Relaxed structures: amorphous SiO2/HfO2 with an oxide layer of 75% La and 25% Ta

Each slab has the added oxide between SiO2 below and HfO2 above. Learned potentials melted, quenched and relaxed it. DFT then relaxed only its middle, for up to 12 steps.

A slab (Hf24La6O110Si24Ta2), relaxed in r2SCAN:
166
Lattice="10.5 0 0 0 10.5 0 0 0 30" pbc="T T F"
O 8.124 0.929 5.396
O 7.974 6.078 5.54
O 9.106 3.44 5.597
O 7.489 8.835 5.613
O 5.513 0.102 5.709
O 0.269 1.223 5.668
Si 9.298 1.867 6.034
Si 7.098 10.354 6.058
O 2.879 0.58 6.208
O 4.642 2.486 6.301
Si 8.251 4.642 6.319
O 5.643 7.14 6.333
Si 7.268 7.373 6.294
O 6.774 4.021 6.518
O 1.047 9.253 6.473
Si 1.318 0.357 6.589
Si 4.408 0.924 6.593
O 4.247 4.987 6.555
O 2.831 7.26 6.652
Si 5.257 3.793 6.987
Si 4.265 6.544 6.976
Si 1.547 7.996 7.379
O 7.22 0.104 7.67
O 9.171 1.807 7.654
O 9.016 5.047 7.708
O 0.276 7.023 7.662
O 8.074 7.434 7.727
O 1.049 0.831 8.126
O 4.71 0.629 8.183
Si 9.333 6.546 8.282
O 5.75 8.758 8.486
O 5.366 3.629 8.6
O 4.401 6.579 8.598
Si 6.03 10.327 8.723
Si 10.263 1.562 8.807
O 2.059 8.61 8.787
O 2.837 3.448 9.16
O 0.235 2.893 9.56
Si 5.165 7.637 9.562
Si 4.309 3.463 9.81
O 1.142 5.282 9.758
O 9.584 0.561 9.867
O 9.46 6.637 9.899
Si 1.521 3.736 10.093
O 6.337 0.164 10.258
Si 2.37 8.544 10.365
O 6.337 7.052 10.458
O 3.968 8.225 10.569
O 4.399 2.119 10.718
Si 0.36 6.254 10.773
O 4.692 4.646 10.865
O 1.345 7.496 11.059
O 2.078 9.934 11.121
Si 9.456 0.358 11.45
La 7.696 5.636 11.528
O 1.836 3.544 11.637
O 9.277 9.264 11.704
Si 6.649 0.303 11.835
O 8.075 1.089 11.96
O 10.278 5.554 12.086
O 0.245 0.948 12.216
Si 4.197 1.921 12.313
Si 1.655 0.186 12.495
Si 4.54 4.802 12.496
O 6.796 9.338 12.533
O 5.49 1.011 12.693
O 2.863 1.203 12.811
O 3.366 5.801 12.93
Si 8.321 8.742 12.929
O 5.936 5.42 13.01
O 8.147 7.174 13.018
O 4.279 3.318 13.128
La 1.439 4.613 13.684
La 4.897 7.603 13.741
O 1.49 9.745 13.78
O 8.813 9.479 14.258
O 3.052 8.071 15.051
O 6.457 8.252 15.329
O 0.868 3.111 15.421
O 9.078 1.712 15.503
O 4.689 6.08 15.581
Ta 2.051 9.671 15.644
O 3.513 0.168 15.814
Hf 7.649 9.69 15.818
O 6.624 0.905 15.994
O 5.973 3.568 15.974
O 1.771 5.557 15.956
O 0.776 0.497 16.243
Si 0.036 1.943 16.197
Ta 7.543 2.68 16.309
O 8.506 4.326 16.673
La 6.645 6.135 16.666
Hf 3.242 6.815 16.709
La 4.578 1.73 17.229
O 1.82 8.476 17.247
O 8.561 8.71 17.212
O 2.822 2.908 17.373
Hf 1.444 4.182 17.372
O 10.359 2.663 17.682
O 4.825 7.633 17.772
O 7.421 2.406 18.143
O 2.925 5.494 18.387
Hf 8.831 3.923 18.809
O 0.036 5.04 18.785
O 7.089 5.081 18.802
O 6.702 10.128 18.759
O 10.387 10.294 18.948
O 3.34 9.84 19.06
Hf 1.397 8.9 19.242
Hf 8.573 9.124 19.169
Hf 5.239 8.808 19.358
O 4.64 1.891 19.597
O 10.065 7.798 19.639
O 7.174 7.779 19.751
O 9.039 2.476 20.226
O 1.68 1.966 20.27
O 1.932 7.246 20.26
La 6.787 1.403 20.378
Hf 3.374 5.744 20.374
Hf 3.282 0.809 20.519
Hf 10.455 1.074 20.531
Hf 6.679 5.991 20.527
Hf 0.129 6.077 20.52
O 4.864 7.151 20.48
O 8.697 5.157 20.83
O 8.658 10.232 20.939
O 5.12 4.695 20.976
O 1.665 4.818 21.038
O 1.549 9.988 21
O 5.073 10.086 21.03
O 3.383 0.766 22.636
O 6.883 0.766 22.638
O 10.383 0.759 22.639
O 3.384 6.017 22.64
O 6.883 6.018 22.643
O 10.387 6.009 22.643
O 3.384 3.491 22.836
O 6.887 3.492 22.831
O 10.385 3.483 22.833
O 3.385 8.74 22.838
O 6.883 8.74 22.836
O 10.384 8.733 22.824
Hf 1.634 4.604 23.125
Hf 5.135 4.609 23.121
Hf 8.638 4.606 23.124
Hf 1.633 9.853 23.117
Hf 5.133 9.857 23.123
Hf 8.635 9.855 23.118
Hf 3.383 2.018 24.221
Hf 6.884 2.022 24.22
Hf 10.383 2.015 24.224
Hf 3.383 7.268 24.227
Hf 6.883 7.272 24.227
Hf 10.384 7.27 24.222
O 1.632 0.723 24.589
O 5.131 0.728 24.592
O 8.633 0.725 24.591
O 5.136 3.168 24.646
O 1.637 5.976 24.597
O 5.132 5.978 24.595
O 8.634 5.978 24.596
O 1.629 8.418 24.648
O 8.638 8.42 24.647
O 1.632 3.165 24.654
O 8.634 3.167 24.651
O 5.134 8.419 24.655

A slab (Hf24La6O110Si24Ta2), relaxed in r2SCAN:
166
Lattice="10.5 0 0 0 10.5 0 0 0 30" pbc="T T F"
O 7.371 4.934 5.438
O 4.651 5.591 5.41
O 2.756 3.813 5.646
O 6.246 7.569 5.624
O 1.428 1.684 5.685
O 9.384 2.866 5.679
O 9.777 0.232 5.949
Si 6.162 5.963 5.927
O 4.251 1.66 6.111
Si 3.29 5.213 6.228
O 2.093 6.323 6.24
Si 10.389 1.69 6.253
Si 2.782 2.344 6.333
O 6.855 2.518 6.289
Si 8.045 3.649 6.266
O 6.211 10.37 6.25
O 8.3 8.687 6.397
O 0.492 8.458 6.588
Si 6.706 8.83 6.57
Si 5.757 1.38 6.725
Si 9.676 9.382 6.833
Si 1.117 7.121 7.279
O 6.214 5.723 7.532
O 8.59 4.231 7.706
O 3.717 4.89 7.758
O 10.267 6.33 7.765
O 10.495 1.789 7.885
O 2.528 2.356 7.952
O 6.161 8.542 8.067
O 5.701 1.542 8.337
O 9.468 9.701 8.403
Si 9.78 4.975 8.531
O 0.676 4.146 8.569
Si 5.046 5.304 8.564
O 2.06 7.514 8.55
Si 1.121 2.605 8.726
O 4.789 6.685 9.41
O 5.46 4.018 9.467
Si 5.687 8.054 9.544
Si 5.914 2.478 9.631
Si 9.823 9.756 9.962
O 9.276 5.101 10.054
Si 1.589 7.831 10.107
O 0.913 9.36 10.081
O 1.304 2.177 10.221
O 7.435 2.444 10.206
O 4.964 9.395 10.182
O 9.52 0.747 10.489
O 4.981 1.594 10.649
O 6.839 7.604 10.574
O 0.608 6.708 10.713
O 9.089 8.726 10.931
O 7.101 0.049 11.101
Si 8.148 1.301 11.128
Si 5.505 0.08 11.185
La 2.556 0.725 11.25
O 2.789 8.096 11.153
Si 9.975 5.722 11.395
Si 7.95 7.894 11.729
O 8.718 6.496 12.121
O 4.749 0.109 12.562
O 8.375 1.723 12.625
O 10.395 4.784 12.628
Si 2.709 8.247 12.802
O 1.908 1.735 13.095
O 7.336 8.341 13.125
O 2.117 9.725 13.146
O 1.759 7.04 13.298
O 4.143 8.126 13.466
O 10.048 9.995 13.906
Si 8.499 2.103 14.197
O 7.96 3.632 14.247
Ta 0.864 0.725 14.252
Hf 9.364 5.07 14.399
La 5.59 6.635 14.35
O 10.102 2.142 14.586
Si 1.232 6.996 14.832
O 10.12 6.985 14.768
La 4.328 10.447 14.845
O 4.911 4.532 14.901
O 7.794 1.031 15.185
La 8.466 8.902 15.216
O 7.766 6.163 15.479
O 5.985 8.895 15.545
O 1.728 5.643 15.595
O 1.897 8.206 15.649
O 1.873 0.369 15.809
O 5.014 2.037 16.017
Si 4.974 3.647 16.217
O 9.625 4.41 16.257
O 4.477 6.912 16.453
O 6.404 3.922 17.127
Hf 8.081 5.11 17.131
O 3.878 9.63 17.091
Hf 2.862 5.983 17.161
O 10.368 9.14 17.271
Ta 1.825 9.416 17.255
La 7.102 1.523 17.42
O 3.921 4.244 17.375
Hf 5.435 8.428 17.454
O 7.536 9.114 17.57
O 2.294 7.792 18.253
O 8.681 6.304 18.503
O 1.69 0.133 18.675
O 8.874 0.688 18.8
O 5.439 6.685 18.833
O 1.848 5.465 18.905
Hf 9.089 9.217 18.877
O 5.384 1.871 18.999
O 7.817 3.168 19.374
O 5.476 9.355 19.397
La 5.328 4.17 19.57
O 2.924 2.745 20.028
O 10.441 7.979 19.995
O 0.247 2.752 20.278
Hf 1.907 7.177 20.26
O 7.739 8.252 20.254
Hf 5.253 0.555 20.36
Hf 1.68 1.133 20.367
Hf 8.872 1.844 20.44
Hf 1.692 4.195 20.429
Hf 8.85 6.586 20.453
Hf 5.61 7.599 20.543
O 3.608 7.98 20.687
O 6.926 5.756 20.931
O 3.395 0.261 21.019
O 10.409 0.302 20.967
O 7.141 0.617 20.988
O 3.326 5.368 20.974
O 0.138 5.56 20.983
O 1.763 1.62 22.592
O 5.257 1.618 22.586
O 8.766 1.621 22.584
O 1.763 6.868 22.588
O 5.261 6.869 22.588
O 8.764 6.872 22.586
O 1.761 4.346 22.782
O 5.258 4.347 22.777
O 8.76 4.349 22.779
O 1.763 9.595 22.78
O 5.259 9.597 22.784
O 8.763 9.601 22.78
Hf 0.014 0.217 23.073
Hf 3.511 0.215 23.077
Hf 7.011 0.214 23.071
Hf 0.01 5.466 23.072
Hf 3.51 5.467 23.073
Hf 7.01 5.466 23.072
Hf 1.76 2.882 24.174
Hf 5.259 2.881 24.167
Hf 8.761 2.88 24.167
Hf 1.761 8.131 24.171
Hf 5.261 8.13 24.172
Hf 8.762 8.133 24.168
O 0.011 1.591 24.543
O 3.512 1.592 24.546
O 7.012 1.591 24.537
O 0.011 6.843 24.54
O 3.51 6.841 24.544
O 7.012 6.842 24.54
O 0.008 4.032 24.597
O 3.511 4.034 24.599
O 7.008 4.031 24.593
O 0.011 9.284 24.598
O 3.51 9.283 24.604
O 7.011 9.282 24.597

A slab (Hf24La6O110Si24Ta2), relaxed in r2SCAN:
166
Lattice="10.5 0 0 0 10.5 0 0 0 30" pbc="T T F"
O 0.847 8.879 5.341
O 0.932 1.259 5.556
O 0.265 6.257 5.668
O 2.784 7.264 5.683
Si 1.23 7.497 6.111
Si 0.783 10.255 6.192
O 1.045 3.868 6.261
O 8.918 4.305 6.33
O 5.348 8.243 6.293
O 4.71 5.647 6.421
Si 4.135 7.156 6.54
Si 10.377 4.962 6.575
Si 1.398 2.364 6.685
O 9.794 10.191 6.788
O 8.168 1.87 6.912
O 2.973 2.084 6.987
O 4.761 0.127 7.077
O 6.418 3.913 7.108
O 2.071 10.156 7.21
Si 7.937 3.423 7.285
O 7.31 9.97 7.293
Si 5.804 9.42 7.361
Si 8.584 0.428 7.535
Si 3.33 0.616 7.617
Si 5.347 4.935 7.737
O 1.03 7.616 7.74
O 0.608 2.029 8.066
O 10.328 5.417 8.137
O 3.703 7.353 8.099
O 4.253 4.157 8.646
O 5.888 6.121 8.759
O 8.192 3.64 8.858
Si 0.256 6.779 8.905
O 5.713 8.797 8.865
O 9.165 0.664 9.057
O 3.46 0.611 9.224
Si 4.938 7.411 9.155
Si 0.925 2.105 9.639
O 9.434 7.363 9.597
Si 8.791 2.287 9.73
O 2.193 3.047 9.786
Si 3.617 3.723 10.035
O 1.431 6.633 10.092
O 10.185 2.935 10.222
O 0.939 0.669 10.418
O 4.124 7.405 10.553
Si 3.951 1.014 10.764
O 4.523 2.584 10.762
Si 2.811 6.512 10.949
O 3.348 4.983 10.99
O 7.064 7.423 10.976
O 8.032 1.929 11.109
Si 8.661 7.313 11.053
O 5.04 0.036 11.334
O 9.212 5.954 11.844
O 2.747 1.245 11.941
Si 1.156 0.731 12.043
O 9.173 8.546 11.964
La 6.456 9.106 12.385
O 2.516 7.012 12.474
O 10.379 1.619 12.576
Si 8.8 2.023 12.575
O 8.73 3.562 13.039
O 1.185 10.04 13.117
Si 9.124 5.105 13.267
La 0.365 7.743 13.376
O 7.866 1.013 13.459
O 4.708 7.928 13.706
La 4.056 2.829 13.85
O 3.785 5.209 13.867
Si 3.542 6.799 13.863
O 0.017 5.41 14.019
O 7.837 5.738 14.076
O 5.507 1.06 14.458
O 7.771 8.441 14.463
O 1.962 2.155 14.732
Si 7.061 1.182 14.915
Si 7.425 6.917 15.096
O 2.488 7.061 15.095
Hf 1.175 0.429 15.181
O 9.616 0.319 15.363
O 0.051 8.545 15.504
O 7.729 2.473 15.601
O 2.643 9.621 15.553
O 5.97 6.863 15.823
O 4.201 3.454 15.945
La 1.8 4.732 15.872
La 4.826 9.189 15.981
Ta 8.738 9.29 16.011
O 7.111 10.448 16.005
O 8.421 7.099 16.42
O 10.138 3.907 16.823
O 6.802 4.59 16.768
Hf 1.53 8.314 16.994
O 1.081 0.122 17.176
Ta 8.353 3.399 17.178
O 1.062 6.407 17.292
Hf 5.044 3.532 17.688
Hf 6.862 6.461 17.759
O 8.985 9.356 17.832
O 5.894 8.371 17.898
O 3.343 4.712 18.141
O 3.199 8.554 18.127
O 4.327 1.77 18.25
O 6.944 2.579 18.338
O 9.277 1.913 18.378
O 8.464 5.114 18.506
Hf 0.5 0.817 18.912
O 0.661 8.704 18.998
O 5.796 5.279 19.11
O 1.573 2.462 19.249
La 0.393 5.103 19.18
O 7.42 7.407 19.675
Hf 9.14 8.683 19.837
Hf 5.878 8.892 19.796
Hf 3.335 1.665 19.925
Hf 3.827 5.428 19.917
O 7.323 10.249 19.923
Hf 7.985 1.739 19.993
O 2.136 6.547 20.014
Hf 2.523 8.58 20.007
O 2.018 0.074 20.081
Hf 7.617 4.904 20.328
O 9.752 0.119 20.44
O 4.523 10.298 20.434
O 4.142 3.501 20.495
O 9.382 3.619 20.484
O 9.82 6.92 20.523
O 4.587 7.321 20.468
O 6.839 3.243 20.744
O 3.236 1.752 22.12
O 8.484 1.75 22.116
O 3.231 5.244 22.122
O 8.481 5.244 22.123
O 3.235 8.743 22.123
O 8.483 8.741 22.122
O 0.509 1.746 22.316
O 5.76 1.745 22.312
O 0.507 5.245 22.325
O 5.758 5.244 22.319
O 0.509 8.743 22.319
O 5.759 8.744 22.316
Hf 4.643 3.494 22.604
Hf 9.894 3.495 22.609
Hf 4.644 6.992 22.606
Hf 9.894 6.994 22.612
Hf 4.647 10.495 22.605
Hf 9.897 10.495 22.603
Hf 1.981 1.745 23.704
Hf 7.231 1.745 23.7
Hf 1.98 5.243 23.708
Hf 7.229 5.243 23.707
Hf 1.98 8.743 23.707
Hf 7.229 8.743 23.704
O 0.831 3.493 24.136
O 3.272 3.494 24.078
O 6.082 3.493 24.13
O 8.523 3.493 24.08
O 0.831 6.997 24.139
O 3.271 6.994 24.077
O 6.081 6.995 24.132
O 8.521 6.994 24.082
O 0.834 10.495 24.13
O 3.274 10.497 24.075
O 6.084 10.496 24.13
O 8.523 10.497 24.07
